Relaxed structures from a DFT study of these cases:
- a single Co adatom on α-cristobalite SiO2(101) with 4.9 F per nm²
- a 2-atom Co cluster on α-cristobalite SiO2(101) with 4.9 F per nm²
- a 3-atom Co cluster on α-cristobalite SiO2(101) with 4.9 F per nm²
- a 4-atom Co cluster on α-cristobalite SiO2(101) with 4.9 F per nm²
- a 5-atom Co cluster on α-cristobalite SiO2(101) with 4.9 F per nm²
- a 6-atom Co cluster on α-cristobalite SiO2(101) with 4.9 F per nm²

They can include metastable forms and reference structures, such as a clean host or a free molecule. Learned potentials proposed many of the starting structures, and made any amorphous part.

A slab (Co2F8H8O56Si32, net moment 4 μB), relaxed in r2SCAN+rVV10 with the first 40 atoms held:
106
Lattice="12.8567 0 0 -2.0524 12.6918 0 0 0 26.7" pbc="T T F"
H 7.08 2.814 2
H 3.353 5.987 2
H -0.375 9.16 2
H 8.755 12.333 2
H 1.73 0.184 2.474
H 10.859 3.357 2.474
H 7.132 6.53 2.474
H 3.405 9.703 2.474
O 5.86 1.102 3.332
O 2.133 4.275 3.332
O 11.262 7.448 3.332
O 7.535 10.621 3.332
Si 6.589 2.542 3.355
Si 2.862 5.715 3.355
Si -0.866 8.888 3.355
Si 8.264 12.061 3.355
Si 2.254 0.294 3.843
O 9.267 0.518 3.774
Si 11.383 3.467 3.843
O 5.539 3.691 3.774
Si 7.656 6.64 3.843
O 1.812 6.864 3.774
Si 3.929 9.813 3.843
O 10.941 10.037 3.774
O 0 2.816 3.898
O 9.129 5.989 3.898
O 5.402 9.162 3.898
O 1.675 12.335 3.898
Si 5.232 0.017 4.345
O 2.383 1.84 4.29
Si 1.505 3.19 4.345
O 11.512 5.013 4.29
Si 10.634 6.363 4.345
O 7.785 8.186 4.29
Si 6.907 9.536 4.345
O 4.058 11.359 4.29
O 7.806 2.578 4.414
O 4.078 5.75 4.414
O 0.351 8.923 4.414
O 9.48 12.096 4.414
Si 9.102 1.719 4.845
Si 5.376 4.892 4.848
Si 1.649 8.065 4.845
Si 10.778 11.237 4.845
O 10.41 2.669 4.868
O 6.68 5.847 4.864
O 2.953 9.02 4.865
O -0.775 12.192 4.866
O 5.256 0.651 5.831
O 1.536 3.817 5.834
O 10.675 7.01 5.825
O 6.954 10.162 5.832
O 8.895 1.134 6.341
O 5.175 4.304 6.334
O 1.447 7.471 6.331
O 10.571 10.645 6.331
Si 4.697 0.388 7.321
O 0.247 2.121 7.338
Si 0.989 3.558 7.329
O 9.384 5.277 7.267
Si 10.111 6.719 7.309
O 5.602 8.505 7.333
Si 6.391 9.913 7.321
O 1.886 11.654 7.323
O 3.677 1.563 7.737
O -0.056 4.719 7.728
O 9.06 7.871 7.724
O 5.39 11.12 7.695
Si 9.529 1.309 7.814
Si 5.791 4.481 7.822
Si 2.052 7.637 7.822
Si -1.676 10.793 7.821
O 10.987 0.634 7.89
O 7.266 3.832 7.873
O 3.52 6.974 7.901
O -0.205 10.134 7.887
O 9.659 2.855 8.249
O 5.936 6.043 8.212
O 2.204 9.196 8.22
O -1.53 12.348 8.236
Si 12.5 0.998 8.319
Si 8.768 4.203 8.304
Si 5.027 7.363 8.313
Si 1.299 10.522 8.307
O 5.917 0.408 8.375
O 2.2 3.604 8.39
O 11.316 6.76 8.381
O 7.597 9.928 8.391
Si 3.513 2.766 8.805
O 4.8 3.726 8.839
Si -0.231 5.92 8.795
O 1.062 6.877 8.837
Si 8.901 9.07 8.795
O 10.199 10.019 8.833
Si 5.166 12.271 8.801
O 8.55 0.534 8.876
F 8.867 4.849 9.73
F 12.523 1.546 9.79
F 5.069 7.91 9.786
F 1.335 11.075 9.777
F 3.302 2.178 10.241
F -0.433 5.325 10.229
F 8.695 8.478 10.229
F 5.001 11.591 10.204
Co 8.074 1.643 10.659
Co 6.76 2.855 11.877

A slab (Co2F8H8O56Si32, net moment 4 μB), relaxed in r2SCAN+rVV10 with the first 40 atoms held:
106
Lattice="12.8567 0 0 -2.0524 12.6918 0 0 0 26.7" pbc="T T F"
H 7.08 2.814 2
H 3.353 5.987 2
H -0.375 9.16 2
H 8.755 12.333 2
H 1.73 0.184 2.474
H 10.859 3.357 2.474
H 7.132 6.53 2.474
H 3.405 9.703 2.474
O 5.86 1.102 3.332
O 2.133 4.275 3.332
O 11.262 7.448 3.332
O 7.535 10.621 3.332
Si 6.589 2.542 3.355
Si 2.862 5.715 3.355
Si -0.866 8.888 3.355
Si 8.264 12.061 3.355
Si 2.254 0.294 3.843
O 9.267 0.518 3.774
Si 11.383 3.467 3.843
O 5.539 3.691 3.774
Si 7.656 6.64 3.843
O 1.812 6.864 3.774
Si 3.929 9.813 3.843
O 10.941 10.037 3.774
O 0 2.816 3.898
O 9.129 5.989 3.898
O 5.402 9.162 3.898
O 1.675 12.335 3.898
Si 5.232 0.017 4.345
O 2.383 1.84 4.29
Si 1.505 3.19 4.345
O 11.512 5.013 4.29
Si 10.634 6.363 4.345
O 7.785 8.186 4.29
Si 6.907 9.536 4.345
O 4.058 11.359 4.29
O 7.806 2.578 4.414
O 4.078 5.75 4.414
O 0.351 8.923 4.414
O 9.48 12.096 4.414
Si 9.104 1.718 4.846
Si 1.649 8.065 4.846
Si 10.778 11.238 4.845
O 10.409 2.672 4.866
Si 5.376 4.89 4.85
O 6.68 5.846 4.867
O 2.952 9.02 4.866
O -0.774 12.193 4.866
O 5.267 0.645 5.833
O 1.526 3.825 5.831
O 10.677 7.017 5.822
O 6.932 10.17 5.832
O 8.902 1.127 6.332
O 5.183 4.297 6.343
O 1.447 7.471 6.332
O 10.575 10.644 6.33
Si 4.712 0.377 7.32
O 0.234 2.122 7.336
Si 0.96 3.562 7.316
O 9.383 5.294 7.263
Si 10.108 6.736 7.305
O 5.601 8.499 7.325
Si 6.373 9.919 7.324
O 1.906 11.642 7.331
O 3.657 1.544 7.698
O -0.075 4.723 7.73
O 9.057 7.889 7.715
O 5.345 11.095 7.726
Si 9.513 1.294 7.822
Si 5.826 4.482 7.821
Si 2.049 7.632 7.825
Si -1.676 10.8 7.822
O 10.979 0.62 7.892
O 7.292 3.821 7.865
O 3.516 6.966 7.904
O -0.204 10.142 7.891
O 9.683 2.851 8.211
O 5.932 6.042 8.198
O 2.2 9.188 8.231
O -1.526 12.357 8.23
Si 12.485 0.995 8.317
Si 8.803 4.193 8.291
Si 5.023 7.364 8.309
Si 1.302 10.518 8.315
O 5.913 0.439 8.394
O 2.193 3.612 8.364
O 11.312 6.776 8.38
O 7.587 9.938 8.385
O 8.523 0.545 8.844
Si 3.478 2.741 8.754
O 4.809 3.681 8.829
Si -0.244 5.926 8.798
O 1.059 6.867 8.837
Si 8.892 9.085 8.791
O 10.193 10.031 8.832
Si 5.174 12.288 8.805
F 8.934 4.81 9.727
F 12.526 1.551 9.786
F 5.068 7.911 9.779
F 1.335 11.08 9.781
F 3.311 2.175 10.208
F -0.452 5.329 10.23
F 8.689 8.485 10.222
F 4.962 11.683 10.232
Co 5.691 3.724 10.786
Co 7.181 4.199 12.267

A slab (Co2F8H8O56Si32, net moment 4 μB), relaxed in r2SCAN+rVV10 with the first 40 atoms held:
106
Lattice="12.8567 0 0 -2.0524 12.6918 0 0 0 26.7" pbc="T T F"
H 7.08 2.814 2
H 3.353 5.987 2
H -0.375 9.16 2
H 8.755 12.333 2
H 1.73 0.184 2.474
H 10.859 3.357 2.474
H 7.132 6.53 2.474
H 3.405 9.703 2.474
O 5.86 1.102 3.332
O 2.133 4.275 3.332
O 11.262 7.448 3.332
O 7.535 10.621 3.332
Si 6.589 2.542 3.355
Si 2.862 5.715 3.355
Si -0.866 8.888 3.355
Si 8.264 12.061 3.355
Si 2.254 0.294 3.843
O 9.267 0.518 3.774
Si 11.383 3.467 3.843
O 5.539 3.691 3.774
Si 7.656 6.64 3.843
O 1.812 6.864 3.774
Si 3.929 9.813 3.843
O 10.941 10.037 3.774
O 0 2.816 3.898
O 9.129 5.989 3.898
O 5.402 9.162 3.898
O 1.675 12.335 3.898
Si 5.232 0.017 4.345
O 2.383 1.84 4.29
Si 1.505 3.19 4.345
O 11.512 5.013 4.29
Si 10.634 6.363 4.345
O 7.785 8.186 4.29
Si 6.907 9.536 4.345
O 4.058 11.359 4.29
O 7.806 2.578 4.414
O 4.078 5.75 4.414
O 0.351 8.923 4.414
O 9.48 12.096 4.414
Si 9.103 1.719 4.845
Si 5.376 4.891 4.845
Si 1.65 8.062 4.85
Si 10.778 11.238 4.847
O 10.408 2.674 4.866
O 6.681 5.846 4.866
O 2.952 9.019 4.865
O -0.776 12.194 4.865
O 5.265 0.665 5.825
O 1.536 3.817 5.834
O 10.655 6.996 5.832
O 6.941 10.18 5.827
O 8.898 1.127 6.33
O 5.171 4.297 6.329
O 1.466 7.453 6.337
O 10.58 10.647 6.334
Si 4.68 0.415 7.308
O 0.205 2.142 7.337
Si 0.969 3.563 7.32
O 9.335 5.309 7.329
Si 10.076 6.743 7.315
O 5.617 8.487 7.292
Si 6.365 9.918 7.311
O 1.834 11.702 7.284
O 3.665 1.605 7.702
O -0.072 4.744 7.693
O 9.047 7.913 7.716
O 5.324 11.085 7.707
Si 9.492 1.294 7.825
Si 5.776 4.475 7.819
Si 2.086 7.679 7.82
Si -1.685 10.817 7.832
O 10.96 0.63 7.912
O 7.237 3.794 7.905
O 3.538 6.991 7.932
O -0.219 10.153 7.929
O 2.215 9.254 8.114
O 9.647 2.852 8.223
O 5.947 6.034 8.197
O -1.54 12.376 8.228
Si 12.469 1.012 8.322
Si 8.744 4.179 8.315
Si 5.06 7.37 8.313
Si 1.297 10.562 8.289
O 5.881 0.42 8.385
O 2.167 3.62 8.398
O 11.295 6.782 8.38
O 7.567 9.953 8.387
O 8.49 0.54 8.833
Si 3.487 2.781 8.794
O 4.775 3.742 8.844
Si -0.259 5.931 8.759
O 1.053 6.897 8.827
Si 8.875 9.108 8.793
O 10.171 10.058 8.838
Si 5.145 12.274 8.786
F 1.394 11.132 9.747
F 12.514 1.569 9.79
F 8.795 4.736 9.783
F 5.19 7.936 9.769
F 3.284 2.163 10.218
F -0.406 5.353 10.21
F 8.673 8.499 10.221
F 4.945 11.669 10.217
Co 1.704 7.435 10.793
Co 2.654 8.765 12.199

A slab (Co2F8H8O56Si32, net moment 4 μB), relaxed in r2SCAN+rVV10 with the first 40 atoms held:
106
Lattice="12.8567 0 0 -2.0524 12.6918 0 0 0 26.7" pbc="T T F"
H 7.08 2.814 2
H 3.353 5.987 2
H -0.375 9.16 2
H 8.755 12.333 2
H 1.73 0.184 2.474
H 10.859 3.357 2.474
H 7.132 6.53 2.474
H 3.405 9.703 2.474
O 5.86 1.102 3.332
O 2.133 4.275 3.332
O 11.262 7.448 3.332
O 7.535 10.621 3.332
Si 6.589 2.542 3.355
Si 2.862 5.715 3.355
Si -0.866 8.888 3.355
Si 8.264 12.061 3.355
Si 2.254 0.294 3.843
O 9.267 0.518 3.774
Si 11.383 3.467 3.843
O 5.539 3.691 3.774
Si 7.656 6.64 3.843
O 1.812 6.864 3.774
Si 3.929 9.813 3.843
O 10.941 10.037 3.774
O 0 2.816 3.898
O 9.129 5.989 3.898
O 5.402 9.162 3.898
O 1.675 12.335 3.898
Si 5.232 0.017 4.345
O 2.383 1.84 4.29
Si 1.505 3.19 4.345
O 11.512 5.013 4.29
Si 10.634 6.363 4.345
O 7.785 8.186 4.29
Si 6.907 9.536 4.345
O 4.058 11.359 4.29
O 7.806 2.578 4.414
O 4.078 5.75 4.414
O 0.351 8.923 4.414
O 9.48 12.096 4.414
Si 5.378 4.893 4.842
Si 1.65 8.066 4.843
Si 10.778 11.239 4.845
Si 9.1 1.714 4.855
O 10.406 2.671 4.862
O 6.68 5.847 4.865
O 2.953 9.019 4.867
O -0.774 12.192 4.865
O 5.332 0.672 5.812
O 10.675 6.988 5.835
O 6.865 10.19 5.821
O 1.537 3.781 5.854
O 8.889 1.122 6.336
O 5.167 4.31 6.33
O 1.443 7.487 6.336
O 10.592 10.645 6.335
O 1.945 11.606 7.186
Si 4.761 0.35 7.275
O 0.138 2.101 7.307
Si 0.955 3.494 7.332
O 9.369 5.271 7.304
Si 10.119 6.699 7.321
Si 6.363 9.93 7.337
O 5.665 8.462 7.36
O 3.661 1.485 7.64
O 9.079 7.848 7.745
Si 5.768 4.449 7.823
O -0.033 4.695 7.751
Si 2.057 7.632 7.822
Si -1.679 10.814 7.832
O 5.322 11.048 7.841
Si 9.424 1.27 7.857
O 7.24 3.801 7.898
O 3.528 6.983 7.89
O -0.184 10.2 7.924
O 10.896 0.587 7.953
O 9.645 2.834 8.229
Si 1.347 10.544 8.223
Si 12.403 0.993 8.321
Si 8.756 4.165 8.302
O 5.898 5.994 8.274
Si 5.035 7.349 8.327
O 2.195 9.188 8.253
O 7.672 9.958 8.276
O -1.582 12.366 8.257
O 5.889 0.368 8.416
O 2.15 3.452 8.426
O 11.333 6.732 8.386
Si 3.509 2.652 8.738
O 4.768 3.647 8.805
Si -0.213 5.901 8.803
O 1.079 6.861 8.841
Si 8.91 9.083 8.769
O 10.241 9.987 8.842
O 8.397 0.609 8.877
Si 5.236 12.112 9.116
F 1.474 11.235 9.669
F 12.484 1.58 9.779
F 8.797 4.748 9.763
F 5.043 7.899 9.804
F 3.421 1.951 10.155
F -0.409 5.324 10.247
F 8.641 8.528 10.212
F 6.257 11.192 10.168
Co 3.341 12.415 10.3
Co 4.768 11.394 11.574

A slab (Co2F8H8O56Si32, net moment 4 μB), relaxed in r2SCAN+rVV10 with the first 40 atoms held:
106
Lattice="12.8567 0 0 -2.0524 12.6918 0 0 0 26.7" pbc="T T F"
H 7.08 2.814 2
H 3.353 5.987 2
H -0.375 9.16 2
H 8.755 12.333 2
H 1.73 0.184 2.474
H 10.859 3.357 2.474
H 7.132 6.53 2.474
H 3.405 9.703 2.474
O 5.86 1.102 3.332
O 2.133 4.275 3.332
O 11.262 7.448 3.332
O 7.535 10.621 3.332
Si 6.589 2.542 3.355
Si 2.862 5.715 3.355
Si -0.866 8.888 3.355
Si 8.264 12.061 3.355
Si 2.254 0.294 3.843
O 9.267 0.518 3.774
Si 11.383 3.467 3.843
O 5.539 3.691 3.774
Si 7.656 6.64 3.843
O 1.812 6.864 3.774
Si 3.929 9.813 3.843
O 10.941 10.037 3.774
O 0 2.816 3.898
O 9.129 5.989 3.898
O 5.402 9.162 3.898
O 1.675 12.335 3.898
Si 5.232 0.017 4.345
O 2.383 1.84 4.29
Si 1.505 3.19 4.345
O 11.512 5.013 4.29
Si 10.634 6.363 4.345
O 7.785 8.186 4.29
Si 6.907 9.536 4.345
O 4.058 11.359 4.29
O 7.806 2.578 4.414
O 4.078 5.75 4.414
O 0.351 8.923 4.414
O 9.48 12.096 4.414
Si 5.378 4.896 4.848
Si 1.65 8.066 4.845
Si 10.774 11.239 4.843
Si 9.1 1.714 4.854
O 10.406 2.671 4.865
O 6.682 5.848 4.866
O 2.955 9.017 4.867
O -0.775 12.189 4.866
O 5.262 0.638 5.837
O 1.527 3.811 5.839
O 10.663 6.992 5.835
O 7.001 10.165 5.815
O 8.88 1.128 6.339
O 1.457 7.473 6.335
O 10.533 10.657 6.327
O 5.177 4.364 6.359
O 0.166 2.125 7.309
Si 0.939 3.544 7.316
O 9.332 5.302 7.317
Si 10.09 6.728 7.317
Si 6.404 9.986 7.291
Si 4.746 0.424 7.355
O 5.625 8.559 7.35
O 1.901 11.705 7.404
O 5.412 11.203 7.563
O 3.71 1.619 7.707
O -0.098 4.717 7.707
O 9.052 7.897 7.718
Si 2.013 7.662 7.84
O -0.214 10.186 7.812
Si -1.689 10.821 7.803
O 10.916 0.624 7.945
Si 9.432 1.276 7.851
Si 5.747 4.543 7.863
O 7.206 3.875 7.977
O 3.507 7.053 7.966
O 9.6 2.845 8.232
O -1.576 12.374 8.233
Si 12.432 1.01 8.31
Si 8.741 4.195 8.329
O 5.897 6.105 8.291
Si 5.017 7.445 8.323
O 2.115 9.205 8.268
Si 1.264 10.567 8.34
O 5.96 0.495 8.409
O 2.13 3.573 8.404
O 11.292 6.761 8.394
O 7.624 9.993 8.355
Si 3.482 2.784 8.793
Si -0.258 5.906 8.785
O 1.044 6.848 8.834
Si 8.902 9.108 8.771
O 10.218 10.026 8.839
O 8.455 0.536 8.896
O 4.722 3.809 8.862
Si 5.005 12.063 8.91
F 3.786 10.958 9.449
F 12.496 1.578 9.778
F 8.85 4.767 9.792
F 5.069 8.074 9.807
F 1.122 11.071 9.822
F 3.304 2.169 10.225
F -0.457 5.302 10.218
F 8.652 8.522 10.208
Co 6.521 12.026 10.537
Co 5.26 10.222 10.755

A slab (Co2F8H8O56Si32, net moment 4 μB), relaxed in r2SCAN+rVV10 with the first 40 atoms held:
106
Lattice="12.8567 0 0 -2.0524 12.6918 0 0 0 26.7" pbc="T T F"
H 7.08 2.814 2
H 3.353 5.987 2
H -0.375 9.16 2
H 8.755 12.333 2
H 1.73 0.184 2.474
H 10.859 3.357 2.474
H 7.132 6.53 2.474
H 3.405 9.703 2.474
O 5.86 1.102 3.332
O 2.133 4.275 3.332
O 11.262 7.448 3.332
O 7.535 10.621 3.332
Si 6.589 2.542 3.355
Si 2.862 5.715 3.355
Si -0.866 8.888 3.355
Si 8.264 12.061 3.355
Si 2.254 0.294 3.843
O 9.267 0.518 3.774
Si 11.383 3.467 3.843
O 5.539 3.691 3.774
Si 7.656 6.64 3.843
O 1.812 6.864 3.774
Si 3.929 9.813 3.843
O 10.941 10.037 3.774
O 0 2.816 3.898
O 9.129 5.989 3.898
O 5.402 9.162 3.898
O 1.675 12.335 3.898
Si 5.232 0.017 4.345
O 2.383 1.84 4.29
Si 1.505 3.19 4.345
O 11.512 5.013 4.29
Si 10.634 6.363 4.345
O 7.785 8.186 4.29
Si 6.907 9.536 4.345
O 4.058 11.359 4.29
O 7.806 2.578 4.414
O 4.078 5.75 4.414
O 0.351 8.923 4.414
O 9.48 12.096 4.414
Si 9.103 1.718 4.847
Si 5.376 4.891 4.846
Si 1.649 8.064 4.848
Si 10.776 11.237 4.847
O 10.407 2.673 4.867
O 6.68 5.848 4.867
O 2.955 9.018 4.865
O -0.774 12.19 4.869
O 5.279 0.667 5.824
O 1.53 3.819 5.833
O 10.675 6.99 5.834
O 6.933 10.173 5.829
O 8.904 1.121 6.332
O 5.177 4.295 6.33
O 1.451 7.475 6.334
O 10.559 10.654 6.343
Si 4.738 0.358 7.312
O 0.257 2.094 7.321
Si 0.988 3.538 7.327
O 9.401 5.267 7.329
Si 10.145 6.698 7.327
Si 6.412 9.896 7.327
O 2.005 11.587 7.269
O 5.72 8.441 7.361
O 3.666 1.485 7.742
O 9.081 7.849 7.73
Si 9.524 1.269 7.819
Si 5.798 4.428 7.818
O -0.066 4.68 7.751
O 3.568 6.972 7.845
Si 2.082 7.608 7.82
O -0.136 10.177 7.773
Si -1.614 10.802 7.802
O 5.359 11.031 7.766
O 10.994 0.605 7.874
O 7.275 3.777 7.865
O 9.674 2.82 8.241
Si 12.495 0.989 8.312
Si 8.777 4.151 8.309
O 5.946 5.978 8.252
Si 5.064 7.321 8.317
O 2.223 9.156 8.256
O 7.672 9.974 8.344
Si 1.358 10.509 8.286
O -1.525 12.34 8.264
O 5.954 0.419 8.372
O 2.217 3.567 8.373
O 11.363 6.761 8.383
O 8.554 0.492 8.841
Si 3.512 2.705 8.792
O 4.824 3.637 8.824
Si -0.199 5.894 8.82
O 1.141 6.778 8.821
Si 8.925 9.07 8.76
O 10.295 9.954 8.838
Si 5.19 12.254 8.81
F 1.412 11.168 9.71
F 12.512 1.56 9.775
F 8.79 4.717 9.774
F 5.069 7.87 9.789
F 3.297 2.132 10.234
F -0.425 5.283 10.242
F 8.729 8.532 10.223
F 4.971 11.681 10.251
Co -1.398 9.14 10.512
Co 0.317 8.71 11.748

A slab (Co2F8H8O56Si32, net moment 4 μB), relaxed in r2SCAN+rVV10 with the first 40 atoms held:
106
Lattice="12.8567 0 0 -2.0524 12.6918 0 0 0 26.7" pbc="T T F"
H 7.08 2.814 2
H 3.353 5.987 2
H -0.375 9.16 2
H 8.755 12.333 2
H 1.73 0.184 2.474
H 10.859 3.357 2.474
H 7.132 6.53 2.474
H 3.405 9.703 2.474
O 5.86 1.102 3.332
O 2.133 4.275 3.332
O 11.262 7.448 3.332
O 7.535 10.621 3.332
Si 6.589 2.542 3.355
Si 2.862 5.715 3.355
Si -0.866 8.888 3.355
Si 8.264 12.061 3.355
Si 2.254 0.294 3.843
O 9.267 0.518 3.774
Si 11.383 3.467 3.843
O 5.539 3.691 3.774
Si 7.656 6.64 3.843
O 1.812 6.864 3.774
Si 3.929 9.813 3.843
O 10.941 10.037 3.774
O 0 2.816 3.898
O 9.129 5.989 3.898
O 5.402 9.162 3.898
O 1.675 12.335 3.898
Si 5.232 0.017 4.345
O 2.383 1.84 4.29
Si 1.505 3.19 4.345
O 11.512 5.013 4.29
Si 10.634 6.363 4.345
O 7.785 8.186 4.29
Si 6.907 9.536 4.345
O 4.058 11.359 4.29
O 7.806 2.578 4.414
O 4.078 5.75 4.414
O 0.351 8.923 4.414
O 9.48 12.096 4.414
Si 9.102 1.719 4.845
Si 5.376 4.892 4.847
Si 1.649 8.065 4.846
Si 10.778 11.237 4.846
O 10.409 2.669 4.868
O 6.68 5.847 4.864
O 2.953 9.02 4.865
O -0.775 12.193 4.865
O 5.257 0.652 5.831
O 1.537 3.818 5.834
O 10.674 7.006 5.827
O 6.953 10.163 5.832
O 8.893 1.133 6.341
O 5.17 4.305 6.334
O 1.448 7.471 6.331
O 10.572 10.644 6.331
Si 4.699 0.372 7.318
O 0.262 2.106 7.334
Si 0.995 3.548 7.329
O 9.401 5.259 7.268
Si 10.117 6.707 7.311
O 5.613 8.486 7.32
Si 6.391 9.902 7.32
O 1.888 11.637 7.304
O 3.676 1.54 7.745
O -0.054 4.702 7.737
O 9.059 7.85 7.732
O 5.384 11.1 7.706
Si 9.532 1.296 7.812
Si 5.794 4.472 7.82
Si 2.056 7.631 7.822
Si -1.675 10.784 7.822
O 10.994 0.63 7.874
O 7.27 3.828 7.856
O 3.524 6.969 7.897
O -0.205 10.124 7.886
O 5.934 6.03 8.224
O 2.204 9.188 8.228
O -1.529 12.337 8.246
Si 12.505 0.989 8.314
O 9.653 2.838 8.264
Si 8.77 4.191 8.303
Si 5.031 7.356 8.31
Si 1.3 10.515 8.3
O 5.917 0.382 8.375
O 2.21 3.595 8.387
O 11.324 6.751 8.38
O 7.599 9.912 8.388
Si 3.518 2.751 8.804
O 4.81 3.706 8.836
Si -0.225 5.91 8.797
O 1.07 6.862 8.834
Si 8.901 9.056 8.795
O 10.201 10.003 8.829
Si 5.168 12.255 8.814
O 8.567 0.501 8.871
F 8.855 4.839 9.729
F 12.518 1.547 9.782
F 5.073 7.916 9.778
F 1.342 11.086 9.763
F 3.305 2.177 10.245
F -0.428 5.322 10.234
F 8.696 8.471 10.232
F 5.007 11.562 10.213
Co 8.028 1.588 10.618
Co 6.599 2.795 11.714

A slab (Co2F8H8O56Si32, net moment 4 μB), relaxed in PBEsol with the first 40 atoms held:
106
Lattice="12.8567 0 0 -2.0524 12.6918 0 0 0 26.7" pbc="T T F"
H 7.08 2.814 2
H 3.353 5.987 2
H -0.375 9.16 2
H 8.755 12.333 2
H 1.73 0.184 2.474
H 10.859 3.357 2.474
H 7.132 6.53 2.474
H 3.405 9.703 2.474
O 5.86 1.102 3.332
O 2.133 4.275 3.332
O 11.262 7.448 3.332
O 7.535 10.621 3.332
Si 6.589 2.542 3.355
Si 2.862 5.715 3.355
Si -0.866 8.888 3.355
Si 8.264 12.061 3.355
Si 2.254 0.294 3.843
O 9.267 0.518 3.774
Si 11.383 3.467 3.843
O 5.539 3.691 3.774
Si 7.656 6.64 3.843
O 1.812 6.864 3.774
Si 3.929 9.813 3.843
O 10.941 10.037 3.774
O 0 2.816 3.898
O 9.129 5.989 3.898
O 5.402 9.162 3.898
O 1.675 12.335 3.898
Si 5.232 0.017 4.345
O 2.383 1.84 4.29
Si 1.505 3.19 4.345
O 11.512 5.013 4.29
Si 10.634 6.363 4.345
O 7.785 8.186 4.29
Si 6.907 9.536 4.345
O 4.058 11.359 4.29
O 7.806 2.578 4.414
O 4.078 5.75 4.414
O 0.351 8.923 4.414
O 9.48 12.096 4.414
Si 9.103 1.714 4.866
O 10.413 2.673 4.88
Si 5.38 4.892 4.856
O 6.687 5.849 4.883
Si 1.653 8.066 4.856
O 2.96 9.02 4.885
Si 10.781 11.238 4.858
O -0.767 12.193 4.883
O 5.324 0.661 5.832
O 10.674 6.981 5.848
O 6.882 10.174 5.838
O 1.532 3.783 5.861
O 8.89 1.127 6.357
O 5.168 4.311 6.353
O 1.442 7.493 6.359
O 10.586 10.649 6.358
O 1.918 11.609 7.221
Si 4.744 0.354 7.306
Si 10.122 6.705 7.346
O 0.142 2.107 7.352
Si 0.957 3.508 7.352
O 9.367 5.274 7.352
O 5.67 8.462 7.41
Si 6.38 9.927 7.363
O 3.647 1.502 7.671
O -0.044 4.712 7.762
O 9.075 7.863 7.759
O 5.343 11.065 7.844
Si 9.435 1.275 7.883
O 7.244 3.785 7.931
Si 5.773 4.45 7.854
O 3.532 6.975 7.921
Si 2.06 7.639 7.854
Si -1.678 10.817 7.862
O 10.905 0.575 7.981
O -0.191 10.173 7.955
O 9.665 2.838 8.275
O 5.919 5.996 8.317
O 2.21 9.196 8.301
O 7.674 9.976 8.332
Si 1.336 10.544 8.275
O -1.56 12.37 8.3
Si 12.41 0.995 8.371
O 2.156 3.499 8.447
Si 8.756 4.164 8.357
O 11.336 6.76 8.419
Si 5.037 7.346 8.382
O 5.862 0.364 8.474
Si 3.501 2.67 8.781
Si -0.213 5.91 8.836
Si 8.917 9.083 8.812
O 8.409 0.612 8.915
O 4.775 3.657 8.853
O 1.085 6.87 8.887
O 10.247 9.997 8.893
Si 5.243 12.113 9.131
F 1.439 11.233 9.733
F 12.477 1.568 9.844
F 8.787 4.734 9.832
F 5.034 7.879 9.873
F 3.37 1.998 10.211
F -0.416 5.326 10.286
F 8.655 8.512 10.259
F 6.208 11.196 10.263
Co 3.423 12.262 10.311
Co 4.731 11.484 11.648

A slab (Co2F8H8O56Si32, net moment 4 μB), relaxed in rev-vdW-DF2 with the first 40 atoms held:
106
Lattice="12.8567 0 0 -2.0524 12.6918 0 0 0 26.7" pbc="T T F"
H 7.08 2.814 2
H 3.353 5.987 2
H -0.375 9.16 2
H 8.755 12.333 2
H 1.73 0.184 2.474
H 10.859 3.357 2.474
H 7.132 6.53 2.474
H 3.405 9.703 2.474
O 5.86 1.102 3.332
O 2.133 4.275 3.332
O 11.262 7.448 3.332
O 7.535 10.621 3.332
Si 6.589 2.542 3.355
Si 2.862 5.715 3.355
Si -0.866 8.888 3.355
Si 8.264 12.061 3.355
Si 2.254 0.294 3.843
O 9.267 0.518 3.774
Si 11.383 3.467 3.843
O 5.539 3.691 3.774
Si 7.656 6.64 3.843
O 1.812 6.864 3.774
Si 3.929 9.813 3.843
O 10.941 10.037 3.774
O 0 2.816 3.898
O 9.129 5.989 3.898
O 5.402 9.162 3.898
O 1.675 12.335 3.898
Si 5.232 0.017 4.345
O 2.383 1.84 4.29
Si 1.505 3.19 4.345
O 11.512 5.013 4.29
Si 10.634 6.363 4.345
O 7.785 8.186 4.29
Si 6.907 9.536 4.345
O 4.058 11.359 4.29
O 7.806 2.578 4.414
O 4.078 5.75 4.414
O 0.351 8.923 4.414
O 9.48 12.096 4.414
Si 9.102 1.711 4.872
O 10.414 2.672 4.89
Si 5.379 4.889 4.862
O 6.688 5.848 4.893
Si 1.651 8.063 4.862
O 2.962 9.02 4.895
Si 10.778 11.235 4.864
O -0.766 12.192 4.893
O 5.326 0.668 5.832
O 10.676 6.995 5.846
O 6.878 10.191 5.835
O 1.535 3.796 5.861
O 8.88 1.106 6.359
O 5.159 4.294 6.356
O 1.433 7.473 6.362
O 10.568 10.63 6.358
O 1.922 11.596 7.212
Si 4.737 0.352 7.305
O 0.149 2.087 7.322
Si 0.944 3.505 7.345
O 9.364 5.259 7.319
Si 10.108 6.702 7.338
O 5.665 8.45 7.378
Si 6.364 9.927 7.356
O 3.626 1.495 7.665
O -0.076 4.697 7.758
O 9.045 7.85 7.756
O 5.313 11.054 7.85
Si 9.442 1.253 7.883
O 7.248 3.754 7.926
Si 5.775 4.428 7.857
O 3.534 6.942 7.918
Si 2.06 7.613 7.857
O -0.189 10.133 7.925
Si -1.678 10.787 7.859
O 10.914 0.546 7.97
O 9.682 2.822 8.263
Si 8.766 4.148 8.337
O 5.934 5.981 8.309
O 2.222 9.176 8.297
O 7.66 9.978 8.33
Si 1.336 10.522 8.26
O -1.543 12.347 8.292
Si 12.424 0.974 8.352
O 11.315 6.755 8.426
Si 5.045 7.332 8.364
O 5.851 0.373 8.48
O 2.138 3.499 8.454
Si 3.484 2.662 8.783
Si -0.234 5.896 8.84
Si 8.896 9.073 8.814
O 8.414 0.596 8.922
O 4.769 3.64 8.859
O 1.077 6.845 8.89
O 10.241 9.974 8.895
Si 5.231 12.109 9.139
F 1.416 11.216 9.721
F 12.493 1.567 9.824
F 8.803 4.738 9.81
F 5.047 7.888 9.853
F 3.353 1.972 10.213
F -0.441 5.3 10.29
F 8.624 8.495 10.262
F 6.19 11.173 10.27
Co 3.425 12.317 10.378
Co 4.722 11.468 11.713
